Relaxed structures: In0.8125Ga0.1875P/In0.6875Al0.3125As0.5P0.5 on In0.625Al0.375As(001)

Each layer is strained to the substrate's lattice, and an alloy is one quasirandom cell.

Bulk In0.6875Al0.3125As0.5P0.5, strained in its (001) plane (5 Al, 8 As, 11 In and 8 P atoms), relaxed in r2SCAN+rVV10:
32
Lattice="8.3835 0 0 0 8.3835 0 0 0 11.5141" pbc="T T T"
In 0.002 8.348 0.608
In 0.046 4.229 0.665
In 4.149 4.28 0.726
In 4.195 8.299 0.671
P 2.079 4.213 2.192
As 6.3 8.261 2.222
As 2.087 8.376 2.166
As 6.309 4.314 2.252
In 2.114 2.135 3.643
In 6.267 2.081 3.682
In 2.067 6.263 3.685
Al 6.326 6.305 3.717
As 4.278 6.276 5.148
P 8.298 6.379 5.071
As 0.025 2.006 5.19
As 4.163 2.11 5.274
In 0.002 4.273 6.525
Al 0.051 8.296 6.486
Al 4.135 8.343 6.526
Al 4.184 4.232 6.572
P 6.194 4.206 7.843
P 2.084 8.247 7.829
As 6.297 8.366 7.76
P 2.183 4.313 7.908
In 2.072 2.076 9.224
In 6.317 2.121 9.275
Al 2.109 6.291 9.268
In 6.269 6.262 9.319
P 0.114 6.27 10.62
P 0.009 2.113 10.734
P 4.072 6.282 10.65
As 4.189 2.104 10.774

A superlattice of the two layers (6 Al, 14 As, 5 Ga, 37 In and 34 P atoms), relaxed in r2SCAN:
96
Lattice="8.3835 0 0 0 8.3835 0 0 0 34.2552" pbc="T T T"
Ga 4.236 4.247 0.787
In 8.328 4.264 0.759
In 4.224 8.334 0.762
In 8.328 8.296 0.798
P 2.188 4.227 2.034
P 6.186 4.305 2.188
P 2.104 8.358 2.158
P 6.254 8.263 2.298
In 2.13 2.14 3.511
In 6.252 2.126 3.567
Ga 6.238 6.248 3.598
In 2.13 6.25 3.575
P 0.013 2.101 4.926
P 8.28 6.272 4.869
P 4.177 2.198 5.034
P 4.28 6.188 4.989
Ga 4.21 4.202 6.342
In 8.372 4.202 6.345
In 8.367 8.365 6.35
In 4.203 8.375 6.353
P 2.205 4.203 7.665
P 6.183 4.187 7.689
P 6.274 0.005 7.812
P 2.105 8.38 7.787
In 2.144 2.141 9.192
In 6.248 2.138 9.199
In 6.245 6.247 9.188
In 2.141 6.251 9.182
P 8.38 2.115 10.586
P 0.004 6.269 10.56
P 4.206 2.203 10.725
P 4.19 6.19 10.696
Ga 4.207 4.214 12.045
In 8.376 4.206 12.031
In 8.366 8.37 12.003
In 4.209 8.372 12.053
P 2.084 0.015 13.437
P 2.2 4.183 13.351
P 6.194 4.287 13.405
P 6.299 8.288 13.508
In 6.269 2.13 14.813
In 2.112 6.265 14.81
Ga 6.274 6.254 14.788
In 2.122 2.124 14.859
P 8.272 6.249 16.124
P 4.307 6.267 16.15
P 4.219 2.117 16.305
P 8.365 2.129 16.254
In 4.252 8.332 17.63
In 8.325 8.344 17.601
In 4.219 4.246 17.714
In 8.361 4.23 17.695
P 2.091 4.227 19.114
As 2.096 8.358 19.073
As 6.299 4.295 19.316
As 6.289 8.281 19.255
In 2.117 2.13 20.554
In 2.081 6.266 20.626
In 6.267 2.073 20.723
Al 6.319 6.313 20.718
P 8.316 6.381 22.025
As 4.266 6.277 22.119
As 0.06 2.004 22.153
As 4.129 2.109 22.241
Al 0.064 8.294 23.435
Al 4.174 4.232 23.532
In 0.012 4.274 23.475
Al 4.124 8.344 23.479
As 6.298 8.369 24.688
P 6.196 4.206 24.786
P 2.084 8.244 24.774
P 2.183 4.314 24.865
In 2.075 2.069 26.16
In 6.316 2.114 26.207
Al 2.108 6.298 26.204
In 6.268 6.271 26.252
P 0.119 6.284 27.544
P 4.066 6.296 27.576
P 0.012 2.097 27.657
As 4.187 2.089 27.703
In 0.061 4.226 29.065
In 4.132 4.28 29.134
In 0.013 8.347 29.065
In 4.181 8.295 29.132
P 2.073 4.203 30.608
As 6.313 4.325 30.601
As 2.084 0.004 30.653
As 6.3 8.249 30.66
In 6.274 2.117 32.03
In 2.113 2.163 32.121
In 2.05 6.236 32.119
Al 6.333 6.26 32.111
As 4.293 6.18 33.515
P 8.272 6.286 33.481
As 8.349 2.083 33.595
As 4.231 2.206 33.66
